Relaxed structures: Zr3Ti2Ir3

One point defect at a time was put into Zr3Ti2Ir3: Ir vacancy; Ti-on-Ir antisite. The perfect cell has 32 atoms. Its lattice was held, and the atoms relaxed.

Zr3Ti2Ir3 (P63/mcm), relaxed in PBEsol:
{"group": "P6_3/mcm", "cell": {"a": 7.852, "c": 5.212}, "sites": [["Ir", "6g", 0, 0.4062, 0.75], ["Ti", "4d", "1/3", "2/3", 0], ["Zr", "6g", 0, 0.2473, 0.25]]}

A neutral Ir vacancy in Zr3Ti2Ir3 (P63/mcm), 32-atom cell, relaxed in r2SCAN:
{"group": "Amm2", "cell": {"a": 10.565, "b": 13.674, "c": 7.895}, "sites": [["Ir", "2b", 0.5, 0, 0.5955], ["Ir", "4c", 0.2543, 0, 0.4036], ["Ir", "4d", 0, 0.2064, 0.203], ["Ir", "4e", 0.5, 0.2032, 0.2034], ["Ir", "8f", 0.2461, 0.1998, 0.7932], ["Ti", "8f", 0.129, 0.1696, 0.4956], ["Ti", "8f", 0.3756, 0.1685, 0.4985], ["Zr", "2a", 0, 0, 0.2688], ["Zr", "2b", 0.5, 0, 0.2483], ["Zr", "4c", 0.2516, 0, 0.7469], ["Zr", "4d", 0, 0.1241, 0.8943], ["Zr", "4e", 0.5, 0.1233, 0.8747], ["Zr", "8f", 0.2505, 0.1232, 0.1233]]}

A neutral Ir vacancy in Zr3Ti2Ir3 (P63/mcm), 32-atom cell, relaxed in PBEsol:
{"group": "Amm2", "cell": {"a": 10.425, "b": 13.6, "c": 7.852}, "sites": [["Ir", "2a", 0, 0, 0.5948], ["Ir", "4c", 0.2454, 0, 0.4036], ["Ir", "4d", 0, 0.2033, 0.204], ["Ir", "4e", 0.5, 0.2069, 0.2037], ["Ir", "8f", 0.2537, 0.2001, 0.7931], ["Ti", "8f", 0.1243, 0.1682, 0.4988], ["Ti", "8f", 0.3716, 0.1684, 0.4955], ["Zr", "2a", 0, 0, 0.2473], ["Zr", "2b", 0.5, 0, 0.2696], ["Zr", "4c", 0.25, 0, 0.748], ["Zr", "4d", 0, 0.1231, 0.8749], ["Zr", "4e", 0.5, 0.1237, 0.8928], ["Zr", "8f", 0.2499, 0.1233, 0.1228]]}

A neutral Ti-on-Ir antisite in Zr3Ti2Ir3 (P63/mcm), 32-atom cell, relaxed in r2SCAN:
{"group": "Amm2", "cell": {"a": 10.565, "b": 13.674, "c": 7.895}, "sites": [["Ir", "2b", 0.5, 0, 0.5892], ["Ir", "4c", 0.2498, 0, 0.4078], ["Ir", "4d", 0, 0.2086, 0.2025], ["Ir", "4e", 0.5, 0.2031, 0.1994], ["Ir", "8f", 0.2501, 0.2007, 0.7931], ["Ti", "2a", 0, 0, 0.5957], ["Ti", "8f", 0.1267, 0.17, 0.4957], ["Ti", "8f", 0.3755, 0.1666, 0.4957], ["Zr", "2a", 0, 0, 0.2582], ["Zr", "2b", 0.5, 0, 0.2441], ["Zr", "4c", 0.2538, 0, 0.7599], ["Zr", "4d", 0, 0.1203, 0.8905], ["Zr", "4e", 0.5, 0.1246, 0.8735], ["Zr", "8f", 0.251, 0.1236, 0.1268]]}

A neutral Ti-on-Ir antisite in Zr3Ti2Ir3 (P63/mcm), 32-atom cell, relaxed in PBEsol:
{"group": "Amm2", "cell": {"a": 10.425, "b": 13.6, "c": 7.852}, "sites": [["Ir", "2a", 0, 0, 0.588], ["Ir", "4c", 0.2497, 0, 0.4077], ["Ir", "4d", 0, 0.2032, 0.2001], ["Ir", "4e", 0.5, 0.2085, 0.2032], ["Ir", "8f", 0.2499, 0.2013, 0.7939], ["Ti", "2b", 0.5, 0, 0.596], ["Ti", "8f", 0.1244, 0.1669, 0.4965], ["Ti", "8f", 0.3733, 0.1684, 0.4958], ["Zr", "2a", 0, 0, 0.2436], ["Zr", "2b", 0.5, 0, 0.2571], ["Zr", "4c", 0.2467, 0, 0.7598], ["Zr", "4d", 0, 0.1242, 0.8736], ["Zr", "4e", 0.5, 0.1205, 0.8892], ["Zr", "8f", 0.2496, 0.1236, 0.1258]]}
